Relaxed structures: P-3m1 ZrTe2(0001) on P4/mmm TlAlF4(001)

9 cells of ZrTe2(0001) on 10 of TlAlF4(001), with [1-100] along [010]; the film is strained by +4.9% and +0.9% in the plane and −2.9% along its normal. The learned potential PET-MAD placed the film on the substrate, for up to three pairs of terminations. DFT then relaxed up to 6 Å on each side of the interface, with the rest of the substrate held and the rest of the film rigid, and the same atoms of each slab alone.

The interface (30 Al, 120 F, 36 Te, 30 Tl and 18 Zr atoms), relaxed in r2SCAN+rVV10:
234
Lattice="0 7.2459 0 -18.1149 -3.623 0 0 0 44.8" pbc="T T F"
Tl -18.11 -3.621 6.917
Tl -14.488 0.002 6.917
Tl -7.242 0.002 6.917
Tl -10.865 3.625 6.917
Tl -3.619 3.625 6.917
F -16.311 -1.8 7.806
F -12.675 -1.832 7.807
F -9.065 -1.8 7.806
F -16.298 1.791 7.807
F -12.688 1.823 7.806
F -9.052 1.79 7.807
F -5.442 1.823 7.806
F -1.806 1.79 7.807
F -5.429 5.413 7.807
F -1.819 5.446 7.806
F -18.113 -2.128 9.58
F -10.867 -2.128 9.58
Al -16.301 -1.811 9.571
Al -12.678 -1.811 9.571
Al -9.056 -1.811 9.571
F -14.49 -1.49 9.563
F -16.601 0 9.605
F -12.389 0 9.57
F -9.355 0 9.605
F -5.143 0 9.57
F -2.109 0 9.605
F -14.49 1.495 9.58
F -7.244 1.495 9.58
Al -16.301 1.812 9.571
Al -12.678 1.812 9.571
Al -9.055 1.812 9.571
Al -5.433 1.812 9.571
Al -1.81 1.812 9.571
F -18.113 2.133 9.563
F -10.867 2.133 9.563
F -3.621 2.133 9.563
F -16.012 3.623 9.57
F -12.978 3.623 9.605
F -8.766 3.623 9.57
F -5.732 3.623 9.605
F -1.52 3.623 9.57
F -3.621 5.118 9.58
Al -5.433 5.435 9.571
Al -1.81 5.435 9.571
F -7.244 5.756 9.563
F -16.291 -1.823 11.337
F -12.683 -1.796 11.338
F -16.306 1.827 11.338
F -12.668 1.8 11.337
F -9.06 1.827 11.338
F -5.422 1.8 11.337
F -1.814 1.827 11.338
F -9.045 5.423 11.337
F -1.799 5.423 11.337
F -5.437 5.45 11.338
Tl -14.492 0 12.707
Tl -10.869 0 12.707
Tl -7.246 0 12.707
Tl -3.623 0 12.707
Tl 0 0 12.707
Tl -14.492 3.623 12.707
Tl -10.869 3.623 12.707
Tl -7.246 3.623 12.707
Tl -3.623 3.623 12.707
Tl 0 3.623 12.707
F -16.303 -1.812 14.067
F -12.68 -1.812 14.067
F -9.057 -1.812 14.067
F -16.303 1.811 14.067
F -12.68 1.812 14.067
F -9.057 1.811 14.067
F -5.434 1.812 14.067
F -1.812 1.812 14.067
F -5.434 5.434 14.067
F -1.812 5.434 14.067
Al -16.303 -1.812 15.839
F -14.492 -1.812 15.839
Al -12.68 -1.812 15.839
F -10.869 -1.812 15.839
Al -9.057 -1.812 15.839
F -16.303 0 15.839
F -12.68 0 15.839
F -9.057 0 15.839
F -5.434 0 15.839
F -1.812 0 15.839
Al -16.303 1.811 15.839
F -14.492 1.811 15.839
Al -12.68 1.812 15.839
F -10.869 1.811 15.839
Al -9.057 1.811 15.839
F -7.246 1.812 15.839
Al -5.434 1.812 15.839
F -3.623 1.812 15.839
Al -1.812 1.812 15.839
F 0 1.812 15.839
F -16.303 3.623 15.839
F -12.68 3.623 15.839
F -9.057 3.623 15.839
F -5.434 3.623 15.839
F -1.812 3.623 15.839
F -7.246 5.434 15.839
Al -5.434 5.434 15.839
F -3.623 5.434 15.839
Al -1.812 5.434 15.839
F 0 5.434 15.839
F -16.303 -1.812 17.611
F -12.68 -1.812 17.611
F -9.057 -1.812 17.611
F -16.303 1.811 17.611
F -12.68 1.812 17.611
F -9.057 1.811 17.611
F -5.434 1.812 17.611
F -1.812 1.812 17.611
F -5.434 5.434 17.611
F -1.812 5.434 17.611
Tl -14.492 0 18.97
Tl -10.869 0 18.97
Tl -7.246 0 18.97
Tl -3.623 0 18.97
Tl 0 0 18.97
Tl -14.492 3.623 18.97
Tl -10.869 3.623 18.97
Tl -7.246 3.623 18.97
Tl -3.623 3.623 18.97
Tl 0 3.623 18.97
F -16.374 -1.803 20.337
F -12.594 -1.81 20.333
F -9.112 -1.818 20.336
F -16.241 1.8 20.338
F -12.761 1.815 20.331
F -8.986 1.817 20.335
F -5.512 1.814 20.335
F -1.731 1.818 20.334
F -5.366 5.433 20.336
F -1.871 5.435 20.334
F -14.496 -1.5 21.996
F -10.873 2.12 21.984
F -3.626 2.105 21.987
F -7.248 5.745 22.005
F -0.009 5.747 22.006
Al -16.304 -1.798 22.099
Al -12.686 -1.795 22.095
Al -9.059 -1.799 22.102
F -16.63 0.012 22.099
F -12.359 0.017 22.086
F -9.383 0.012 22.102
F -5.12 0.009 22.079
F -2.131 0.007 22.094
Al -16.311 1.825 22.103
Al -12.683 1.827 22.092
Al -9.064 1.822 22.098
Al -5.435 1.819 22.095
Al -1.816 1.818 22.094
F -15.993 3.637 22.094
F -13.005 3.638 22.089
F -8.742 3.634 22.084
F -5.759 3.628 22.104
F -1.492 3.627 22.089
Al -5.439 5.443 22.099
Al -1.817 5.441 22.098
F -10.876 -2.079 22.16
F -14.494 1.549 22.16
F -7.248 1.54 22.179
F -0.003 1.537 22.178
F -3.63 5.154 22.15
F -16.219 -1.794 23.857
F -12.764 -1.776 23.853
F -8.995 -1.791 23.861
F -16.373 1.838 23.862
F -12.614 1.824 23.851
F -9.139 1.834 23.857
F -5.338 1.834 23.853
F -1.915 1.842 23.852
F -5.504 5.467 23.856
F -1.75 5.455 23.856
Tl -10.876 -0.008 24.684
Tl -3.623 0.009 24.706
Tl -14.482 3.615 24.685
Tl -7.244 3.579 24.654
Tl -0.005 3.576 24.656
Te -5.635 1.712 27.745
Te -1.605 1.712 27.745
Te -15.709 -1.898 27.754
Te -11.676 -1.924 27.756
Te -17.7 1.735 27.769
Te -13.678 1.699 27.756
Te -9.646 1.725 27.754
Te -3.62 5.314 27.764
Te -7.655 5.357 27.768
Zr -17.714 -0.668 29.484
Zr -13.687 -0.681 29.472
Zr -9.667 -0.666 29.477
Zr -5.632 -0.671 29.468
Zr -11.668 2.942 29.472
Zr -3.62 2.935 29.475
Zr -15.688 2.957 29.477
Zr -7.641 2.955 29.484
Zr -1.609 6.575 29.468
Te -17.711 -3.062 31.19
Te -15.695 0.561 31.189
Te -11.676 0.559 31.192
Te -7.645 0.561 31.189
Te -3.621 0.555 31.191
Te -13.681 4.182 31.192
Te -9.661 4.184 31.189
Te -5.63 4.183 31.189
Te -1.611 4.183 31.189
Te -15.698 -1.848 34.438
Te -11.673 -1.848 34.438
Te -17.711 1.775 34.438
Te -13.685 1.775 34.438
Te -9.66 1.775 34.438
Te -5.634 1.775 34.438
Te -1.609 1.775 34.438
Te -7.647 5.398 34.438
Te -3.622 5.398 34.438
Zr -17.714 -0.631 36.144
Zr -13.689 -0.631 36.144
Zr -9.663 -0.631 36.144
Zr -5.638 -0.631 36.144
Zr -15.701 2.992 36.144
Zr -11.676 2.992 36.144
Zr -7.651 2.992 36.144
Zr -3.625 2.992 36.144
Zr -1.612 6.615 36.144
Te -17.706 -3.015 37.855
Te -15.693 0.608 37.855
Te -11.667 0.608 37.855
Te -7.642 0.608 37.855
Te -3.616 0.608 37.855
Te -13.68 4.231 37.855
Te -9.655 4.231 37.855
Te -5.629 4.231 37.855
Te -1.604 4.231 37.855

The strained slab of P-3m1 ZrTe2(0001) alone (36 Te and 18 Zr atoms), relaxed in r2SCAN+rVV10:
54
Lattice="0 7.2459 0 -18.1149 -3.623 0 0 0 23.04" pbc="T T F"
Te -15.689 -1.887 6.475
Te -11.663 -1.888 6.475
Te -17.701 1.736 6.475
Te -13.676 1.736 6.475
Te -9.65 1.734 6.476
Te -5.625 1.733 6.476
Te -1.599 1.734 6.476
Te -7.638 5.356 6.476
Te -3.612 5.357 6.476
Zr -17.702 -0.652 8.192
Zr -13.676 -0.652 8.192
Zr -9.651 -0.653 8.193
Zr -5.625 -0.654 8.193
Zr -15.689 2.972 8.191
Zr -11.663 2.971 8.192
Zr -7.638 2.969 8.193
Zr -3.613 2.969 8.193
Zr -1.6 6.593 8.193
Te -17.702 -3.041 9.904
Te -15.689 0.582 9.903
Te -11.663 0.581 9.904
Te -7.638 0.58 9.906
Te -3.612 0.58 9.905
Te -13.675 4.205 9.904
Te -9.65 4.203 9.905
Te -5.625 4.202 9.905
Te -1.6 4.204 9.905
Te -15.668 -1.782 13.11
Te -11.643 -1.782 13.11
Te -17.681 1.841 13.11
Te -13.655 1.841 13.11
Te -9.63 1.841 13.11
Te -5.604 1.841 13.11
Te -1.579 1.841 13.11
Te -7.617 5.464 13.11
Te -3.591 5.464 13.11
Zr -17.684 -0.565 14.817
Zr -13.659 -0.565 14.817
Zr -9.633 -0.565 14.817
Zr -5.607 -0.565 14.817
Zr -15.671 3.058 14.817
Zr -11.646 3.058 14.817
Zr -7.62 3.058 14.817
Zr -3.595 3.058 14.817
Zr -1.582 6.681 14.817
Te -17.675 -2.95 16.527
Te -15.663 0.673 16.527
Te -11.637 0.673 16.527
Te -7.612 0.673 16.527
Te -3.586 0.673 16.527
Te -13.65 4.296 16.527
Te -9.624 4.296 16.527
Te -5.599 4.296 16.527
Te -1.573 4.296 16.527
